Relaxed structures from a DFT study of these cases:
- Ta in place of one Al atom in the top plane of the Al-terminated RuAl(100) surface
- Ta in place of one Al atom 2.8 Å below the Al-terminated RuAl(100) surface
- Ta in place of one Al atom 5.8 Å below the Al-terminated RuAl(100) surface

They can include metastable forms, forms that only their symmetry keeps from distorting, and reference structures, such as a clean host or a free molecule. Many lattices were held, and may come from another functional. Learned potentials proposed many of the starting structures, and made any amorphous part.

A slab (39 Al, 32 Ru and 1 Ta atoms), relaxed in rev-vdW-DF2 with the first 24 atoms held:
72
Lattice="8.4615 0 0 0 8.4615 0 0 0 25.5" pbc="T T F"
Al 0 0 5.5
Al 4.231 0 5.5
Al 2.115 2.115 5.5
Al 6.346 2.115 5.5
Al 0 4.231 5.5
Al 4.231 4.231 5.5
Al 2.115 6.346 5.5
Al 6.346 6.346 5.5
Ru 2.115 0 6.996
Ru 6.346 0 6.996
Ru 0 2.115 6.996
Ru 4.231 2.115 6.996
Ru 2.115 4.231 6.996
Ru 6.346 4.231 6.996
Ru 0 6.346 6.996
Ru 4.231 6.346 6.996
Al 0 0 8.492
Al 4.231 0 8.492
Al 2.115 2.115 8.492
Al 6.346 2.115 8.492
Al 0 4.231 8.492
Al 4.231 4.231 8.492
Al 2.115 6.346 8.492
Al 6.346 6.346 8.492
Ru 2.114 0 9.988
Ru 6.348 0 9.988
Ru 0 2.116 9.985
Ru 4.231 2.117 9.988
Ru 2.115 4.231 9.985
Ru 6.346 4.231 9.985
Ru 0 6.346 9.985
Ru 4.231 6.344 9.988
Al 0 0 11.476
Al 4.231 0 11.465
Al 2.115 2.116 11.477
Al 6.347 2.116 11.477
Al 0 4.231 11.477
Al 4.231 4.231 11.476
Al 2.115 6.345 11.477
Al 6.347 6.345 11.477
Ru 2.122 0 12.976
Ru 6.339 0 12.976
Ru 0 2.116 12.971
Ru 4.231 2.109 12.976
Ru 2.115 4.231 12.971
Ru 6.347 4.231 12.971
Ru 0 6.345 12.971
Ru 4.231 6.353 12.976
Al 0 0 14.413
Al 4.231 0 14.422
Al 2.108 2.123 14.444
Al 6.354 2.123 14.443
Al 4.231 4.232 14.413
Al 2.108 6.339 14.444
Al 6.354 6.339 14.444
Al 0.001 4.231 14.454
Ru 2.125 0 16.033
Ru 6.337 0 16.034
Ru 0.001 2.096 16.02
Ru 4.232 2.106 16.033
Ru 2.135 4.231 16.021
Ru 6.327 4.231 16.02
Ru 0.001 6.366 16.02
Ru 4.232 6.356 16.034
Al 0.001 0 17.296
Al 2.087 2.144 17.321
Al 6.376 2.145 17.321
Al 0 4.231 17.266
Al 4.232 4.231 17.296
Al 2.087 6.318 17.321
Al 6.376 6.318 17.321
Ta 4.231 0.001 17.359

A slab (39 Al, 32 Ru and 1 Ta atoms), relaxed in rev-vdW-DF2 with the first 24 atoms held:
72
Lattice="8.4615 0 0 0 8.4615 0 0 0 25.5" pbc="T T F"
Al 0 0 5.5
Al 4.231 0 5.5
Al 2.115 2.115 5.5
Al 6.346 2.115 5.5
Al 0 4.231 5.5
Al 4.231 4.231 5.5
Al 2.115 6.346 5.5
Al 6.346 6.346 5.5
Ru 2.115 0 6.996
Ru 6.346 0 6.996
Ru 0 2.115 6.996
Ru 4.231 2.115 6.996
Ru 2.115 4.231 6.996
Ru 6.346 4.231 6.996
Ru 0 6.346 6.996
Ru 4.231 6.346 6.996
Al 0 0 8.492
Al 4.231 0 8.492
Al 2.115 2.115 8.492
Al 6.346 2.115 8.492
Al 0 4.231 8.492
Al 4.231 4.231 8.492
Al 2.115 6.346 8.492
Al 6.346 6.346 8.492
Ru 2.121 0 9.991
Ru 6.341 0 9.991
Ru 0 2.12 9.985
Ru 4.231 2.11 9.991
Ru 2.111 4.231 9.985
Ru 6.351 4.231 9.985
Ru 0 6.342 9.985
Ru 4.231 6.352 9.991
Al 0 0 11.44
Al 4.231 4.231 11.44
Al 4.231 0 11.475
Al 2.106 2.125 11.475
Al 6.356 2.125 11.475
Al 0 4.231 11.494
Al 2.106 6.337 11.475
Al 6.356 6.337 11.475
Ru 2.079 0 12.967
Ru 6.384 0 12.967
Ru 0.001 2.106 12.985
Ru 4.231 2.152 12.967
Ru 2.125 4.231 12.985
Ru 6.338 4.231 12.985
Ru 4.231 6.309 12.967
Ru 0.001 6.355 12.985
Ta 4.231 0 14.423
Al 0.001 0 14.497
Al 2.106 2.125 14.482
Al 6.357 2.125 14.482
Al 0.001 4.231 14.479
Al 4.232 4.231 14.497
Al 2.106 6.336 14.482
Al 6.357 6.336 14.482
Ru 2.106 0 16.07
Ru 6.357 0 16.07
Ru 0.001 2.107 16.053
Ru 4.232 2.126 16.07
Ru 2.125 4.231 16.053
Ru 6.339 4.231 16.053
Ru 4.232 6.336 16.07
Ru 0.001 6.354 16.053
Al 0.001 0 17.347
Al 4.232 0 17.347
Al 2.109 2.122 17.323
Al 6.354 2.122 17.323
Al 0.001 4.231 17.295
Al 4.232 4.231 17.347
Al 2.109 6.339 17.323
Al 6.355 6.339 17.322

A slab (39 Al, 32 Ru and 1 Ta atoms), relaxed in rev-vdW-DF2 with the first 24 atoms held:
72
Lattice="8.4615 0 0 0 8.4615 0 0 0 25.5" pbc="T T F"
Al 0 0 5.5
Al 4.231 0 5.5
Al 2.115 2.115 5.5
Al 6.346 2.115 5.5
Al 0 4.231 5.5
Al 4.231 4.231 5.5
Al 2.115 6.346 5.5
Al 6.346 6.346 5.5
Ru 2.115 0 6.996
Ru 6.346 0 6.996
Ru 0 2.115 6.996
Ru 4.231 2.115 6.996
Ru 2.115 4.231 6.996
Ru 6.346 4.231 6.996
Ru 0 6.346 6.996
Ru 4.231 6.346 6.996
Al 0 0 8.492
Al 4.231 0 8.492
Al 2.115 2.115 8.492
Al 6.346 2.115 8.492
Al 0 4.231 8.492
Al 4.231 4.231 8.492
Al 2.115 6.346 8.492
Al 6.346 6.346 8.492
Ru 2.14 0 9.981
Ru 6.322 0 9.981
Ru 0 2.139 9.981
Ru 4.231 2.114 10
Ru 2.115 4.23 10
Ru 6.348 4.23 10
Ru 0 6.322 9.981
Ru 4.231 6.347 10
Ta 0.001 -0.001 11.502
Al 4.231 -0.001 11.503
Al 2.128 2.127 11.502
Al 6.335 2.127 11.502
Al 0.001 4.23 11.503
Al 4.231 4.23 11.504
Al 2.128 6.334 11.502
Al 6.335 6.334 11.502
Ru 6.323 -0.001 13.029
Ru 0.001 2.139 13.029
Ru 4.232 2.11 13.006
Ru 2.112 4.23 13.006
Ru 6.352 4.23 13.006
Ru 0.001 6.321 13.03
Ru 4.232 6.349 13.006
Ru 2.141 8.461 13.029
Al 2.126 2.124 14.499
Al 6.338 2.124 14.499
Al 0.002 4.229 14.521
Al 4.232 4.23 14.49
Al 2.126 6.336 14.499
Al 6.338 6.336 14.499
Al 0.002 8.46 14.504
Al 4.232 8.46 14.521
Ru 0.002 2.111 16.057
Ru 4.233 2.115 16.063
Ru 2.119 4.229 16.063
Ru 6.346 4.229 16.063
Ru 0.002 6.347 16.056
Ru 4.233 6.342 16.063
Ru 2.115 8.46 16.056
Ru 6.35 8.46 16.056
Al 2.117 2.113 17.318
Al 6.349 2.113 17.318
Al 0.002 4.229 17.32
Al 4.233 4.229 17.322
Al 2.117 6.345 17.318
Al 6.349 6.345 17.318
Al 0.002 8.459 17.322
Al 4.233 8.459 17.32
